Relaxed crystal structures

K3InP2 (Ibam), relaxed in r2SCAN+rVV10:
{"group": "Ibam", "cell": {"a": 7.573, "b": 14.452, "c": 6.753}, "sites": [["In", "4a", 0, 0, 0.25], ["K", "4b", 0.5, 0, 0.25], ["K", "8j", 0.2932, 0.3174, 0], ["P", "8j", 0.1904, 0.0982, 0]]}

Cs3As4P3 (R3), relaxed in r2SCAN+rVV10:
{"group": "R3", "cell": {"a": 9.641, "c": 13.882}, "sites": [["Cs", "9b", 0.4305, 0.0072, 0.924], ["As", "3a", 0, 0, 0.0714], ["As", "9b", 0.1485, 0.1553, 0.8398], ["P", "9b", 0.2109, 0.2167, -0.0048]]}

Cs3P7 (R3), relaxed in r2SCAN+rVV10:
{"group": "R3", "cell": {"a": 9.493, "c": 13.289}, "sites": [["Cs", "9b", 0.4338, 0.0069, 0.924], ["P", "3a", 0, 0, 0.0756], ["P", "9b", 0.1368, 0.1405, 0.8492], ["P", "9b", 0.2054, 0.2081, 0.0023]]}

Cs3As6P (P41), relaxed in r2SCAN+rVV10:
{"group": "P4_1", "cell": {"a": 9.276, "c": 17.18}, "sites": [["Cs", "4a", 0.7447, 0.3831, 0], ["Cs", "4a", 0.4202, 0.7376, 0.8426], ["Cs", "4a", 0.0271, 0.8357, 0.9874], ["As", "4a", 0.7825, 0.6068, 0.8124], ["P", "4a", 0.1015, 0.544, 0.687], ["As", "4a", 0.1262, 0.4701, 0.8949], ["As", "4a", 0.0395, 0.6487, 0.8026], ["As", "4a", 0.7816, 0.3607, 0.7827], ["As", "4a", -0.0004, 0.3266, 0.6971], ["As", "4a", 0.014, 0.2662, 0.8428]]}

K3As6P (P41), relaxed in r2SCAN+rVV10:
{"group": "P4_1", "cell": {"a": 8.681, "c": 16.201}, "sites": [["K", "4a", 0.7483, 0.3827, 0], ["K", "4a", 0.4235, 0.7489, 0.8523], ["K", "4a", 0.0358, 0.8373, 0.988], ["As", "4a", 0.7732, 0.6077, 0.8176], ["P", "4a", 0.1121, 0.5402, 0.6829], ["As", "4a", 0.1473, 0.4637, 0.9021], ["As", "4a", 0.0481, 0.6533, 0.8057], ["As", "4a", 0.7739, 0.3441, 0.7869], ["As", "4a", 0.0017, 0.3084, 0.6947], ["As", "4a", 0.0233, 0.2448, 0.8495]]}

Rb3As9P2 (Pbcn), relaxed in r2SCAN+rVV10:
{"group": "Pbcn", "cell": {"a": 11.116, "b": 14.815, "c": 10.841}, "sites": [["Rb", "4c", 0, 0.7085, 0.25], ["Rb", "8d", 0.2216, 0.9847, 0.4102], ["As", "4c", 0, 0.477, 0.25], ["P", "8d", 0.0227, 0.1509, 0.5001], ["As", "8d", 0.8127, 0.2601, 0.2666], ["As", "8d", 0.9202, 0.3713, 0.3953], ["As", "8d", 0.9178, 0.1189, 0.3263], ["As", "8d", 0.8959, 0.2852, 0.0574]]}

Rb3As9P2 (Pbcn), relaxed in r2SCAN+rVV10:
{"group": "Pbcn", "cell": {"a": 10.841, "b": 15.379, "c": 10.58}, "sites": [["Rb", "4c", 0, 0.6921, 0.25], ["Rb", "8d", 0.2166, 0.9811, 0.403], ["As", "4c", 0, 0.467, 0.25], ["As", "8d", 0.034, 0.1523, 0.5125], ["P", "8d", 0.8165, 0.2592, 0.2729], ["As", "8d", 0.9212, 0.3631, 0.3986], ["As", "8d", 0.9148, 0.1265, 0.3261], ["As", "8d", 0.8831, 0.2862, 0.0639]]}

Cs3As9P2 (Pbcn), relaxed in r2SCAN+rVV10:
{"group": "Pbcn", "cell": {"a": 10.981, "b": 16.26, "c": 10.721}, "sites": [["Cs", "4c", 0, 0.6819, 0.25], ["Cs", "8d", 0.2012, 0.9765, 0.3913], ["As", "4c", 0, 0.4584, 0.25], ["As", "8d", 0.0414, 0.161, 0.5083], ["P", "8d", 0.8197, 0.262, 0.2785], ["As", "8d", 0.9271, 0.3604, 0.3991], ["As", "8d", 0.9184, 0.1365, 0.3283], ["As", "8d", 0.8783, 0.2872, 0.0701]]}

Rb3As9P2 (Pbcn), relaxed in r2SCAN+rVV10:
{"group": "Pbcn", "cell": {"a": 10.995, "b": 15.352, "c": 10.465}, "sites": [["Rb", "4c", 0, 0.6928, 0.25], ["Rb", "8d", 0.2147, 0.9816, 0.4007], ["As", "4c", 0, 0.4697, 0.25], ["As", "8d", 0.0303, 0.1505, 0.5076], ["As", "8d", 0.8144, 0.2572, 0.2771], ["As", "8d", 0.9266, 0.3675, 0.4043], ["P", "8d", 0.9269, 0.1285, 0.3222], ["As", "8d", 0.8833, 0.287, 0.0582]]}

Rb3As9P2 (Pbcn), relaxed in r2SCAN+rVV10:
{"group": "Pbcn", "cell": {"a": 11.11, "b": 15.055, "c": 10.589}, "sites": [["Rb", "4c", 0, 0.6936, 0.25], ["Rb", "8d", 0.2257, 0.9779, 0.4078], ["As", "4c", 0, 0.4678, 0.25], ["As", "8d", 0.0345, 0.1506, 0.5115], ["As", "8d", 0.8148, 0.2551, 0.2656], ["As", "8d", 0.926, 0.3619, 0.4003], ["As", "8d", 0.9185, 0.1154, 0.3269], ["P", "8d", 0.8964, 0.2824, 0.0638]]}

Rb3As9P2 (Pbcn), relaxed in r2SCAN+rVV10:
{"group": "Pbcn", "cell": {"a": 11.093, "b": 15.001, "c": 10.731}, "sites": [["Rb", "4c", 0, 0.6951, 0.25], ["Rb", "8d", 0.2318, 0.9893, 0.4213], ["As", "4c", 0, 0.465, 0.25], ["As", "8d", 0.0221, 0.149, 0.5117], ["As", "8d", 0.8146, 0.2613, 0.2701], ["P", "8d", 0.925, 0.3643, 0.3904], ["As", "8d", 0.9151, 0.119, 0.3232], ["As", "8d", 0.8982, 0.2883, 0.0582]]}

K2AsP (P212121), relaxed in r2SCAN+rVV10:
{"group": "P2_12_12_1", "cell": {"a": 6.532, "b": 6.221, "c": 11.331}, "sites": [["K", "4a", 0.4084, 0.9199, 0.0317], ["K", "4a", 0.1324, 0.6536, 0.3325], ["P", "4a", 0.3219, 0.1572, 0.2806], ["As", "4a", 0.4305, 0.4203, 0.1404]]}
